Relaxed structures from a DFT study of these cases:
- the step along [1-10] on the (110) surface of RuAl (Pm-3m); unreconstructed, one layer high
- the step along [1-11] on the (110) surface of RuAl (Pm-3m); unreconstructed, one layer high
- the step along [001] on the (110) surface of RuAl (Pm-3m); unreconstructed, one layer high

They can include metastable forms, forms that only their symmetry keeps from distorting, and reference structures, such as a clean host or a free molecule. Many lattices were held, and may come from another functional.

A slab (21 Al and 22 Ru atoms), relaxed in PBEsol:
43
Lattice="2.9776 0 0 0 14.888 0 0 0 24.5" pbc="T T F"
Ru 0 0.789 6.224
Al 1.489 2.932 6.37
Ru 0 5.029 6.635
Al 1.489 7.132 6.904
Ru 0 9.231 7.21
Al 1.489 11.367 7.456
Ru 0 13.514 7.672
Al 1.489 0.656 8.22
Ru 0 2.7 8.436
Al 1.489 4.78 8.705
Ru 0 6.854 8.989
Al 1.489 8.939 9.272
Ru 0 11.032 9.526
Al 1.489 13.11 9.795
Ru 0 0.305 10.206
Al 1.489 2.395 10.521
Ru 0 4.475 10.78
Al 1.489 6.558 11.062
Ru 0 8.639 11.351
Al 1.489 10.726 11.616
Ru 0 12.806 11.901
Al 1.489 0 12.25
Ru 0 2.082 12.599
Al 1.489 4.162 12.884
Ru 0 6.249 13.149
Al 1.489 8.33 13.438
Ru 0 10.413 13.72
Al 1.489 12.493 13.979
Ru 0 14.583 14.294
Al 1.489 1.778 14.705
Ru 0 3.856 14.974
Al 1.489 5.949 15.228
Ru 0 8.034 15.511
Al 1.489 10.108 15.795
Ru 0 12.188 16.064
Al 1.489 14.232 16.28
Ru 0 1.374 16.828
Al 1.489 3.521 17.044
Ru 0 5.657 17.29
Al 1.489 7.756 17.596
Ru 0 9.859 17.865
Al 1.489 11.956 18.13
Ru 0 14.099 18.276

A slab (30 Al and 29 Ru atoms), relaxed in PBEsol:
59
Lattice="2.9776 0 0 0 14.888 0 0 0 29.3" pbc="T T F"
Al 1.489 14.254 6.116
Ru 0 1.32 6.363
Al 1.489 3.355 6.652
Ru 0 5.393 6.969
Al 1.489 7.443 7.232
Ru 0 9.496 7.538
Al 1.489 11.573 7.778
Ru 0 13.643 8.015
Al 1.489 0.894 8.423
Ru 0 2.985 8.737
Al 1.489 5.06 9.03
Ru 0 7.135 9.323
Al 1.489 9.221 9.602
Ru 0 11.308 9.87
Al 1.489 13.393 10.136
Ru 0 0.589 10.486
Al 1.489 2.675 10.795
Ru 0 4.76 11.101
Al 1.489 6.841 11.387
Ru 0 8.92 11.676
Al 1.489 11.006 11.95
Ru 0 13.088 12.234
Al 1.489 0.279 12.564
Ru 0 2.368 12.873
Al 1.489 4.452 13.182
Ru 0 6.542 13.464
Al 1.489 8.632 13.759
Ru 0 10.721 14.041
Al 1.489 12.806 14.332
Ru 0 0 14.65
Al 1.489 2.082 14.968
Ru 0 4.167 15.259
Al 1.489 6.256 15.541
Ru 0 8.346 15.836
Al 1.489 10.436 16.118
Ru 0 12.52 16.427
Al 1.489 14.609 16.736
Ru 0 1.8 17.066
Al 1.489 3.882 17.35
Ru 0 5.968 17.624
Al 1.489 8.047 17.913
Ru 0 10.128 18.199
Al 1.489 12.213 18.505
Ru 0 14.299 18.814
Al 1.489 1.495 19.164
Ru 0 3.58 19.43
Al 1.489 5.667 19.698
Ru 0 7.753 19.977
Al 1.489 9.828 20.27
Ru 0 11.903 20.563
Al 1.489 13.994 20.877
Ru 0 1.245 21.285
Al 1.489 3.315 21.522
Ru 0 5.392 21.762
Al 1.489 7.445 22.068
Ru 0 9.495 22.331
Al 1.489 11.533 22.648
Ru 0 13.568 22.937
Al 1.489 0.634 23.184

A slab (22 Al and 21 Ru atoms), relaxed in PBEsol:
43
Lattice="2.9776 0 0 0 14.888 0 0 0 24.5" pbc="T T F"
Al 1.489 1.154 6.118
Ru 0 3.113 6.354
Al 1.489 5.152 6.618
Ru 0 7.19 6.928
Al 1.489 9.238 7.204
Ru 0 11.291 7.522
Al 1.489 13.37 7.769
Ru 0 0.551 8.018
Al 1.489 2.692 8.413
Ru 0 4.784 8.706
Al 1.489 6.865 8.99
Ru 0 8.942 9.299
Al 1.489 11.024 9.586
Ru 0 13.111 9.859
Al 1.489 0.302 10.145
Ru 0 2.389 10.473
Al 1.489 4.469 10.763
Ru 0 6.557 11.062
Al 1.489 8.641 11.358
Ru 0 10.723 11.661
Al 1.489 12.813 11.942
Ru 0 0 12.25
Al 1.489 2.075 12.558
Ru 0 4.165 12.839
Al 1.489 6.247 13.142
Ru 0 8.331 13.438
Al 1.489 10.419 13.737
Ru 0 12.499 14.027
Al 1.489 14.586 14.355
Ru 0 1.777 14.641
Al 1.489 3.864 14.914
Ru 0 5.946 15.201
Al 1.489 8.023 15.51
Ru 0 10.104 15.794
Al 1.489 12.196 16.087
Ru 0 14.337 16.482
Al 1.489 1.518 16.731
Ru 0 3.597 16.978
Al 1.489 5.65 17.296
Ru 0 7.698 17.572
Al 1.489 9.736 17.882
Ru 0 11.775 18.146
Al 1.489 13.734 18.382
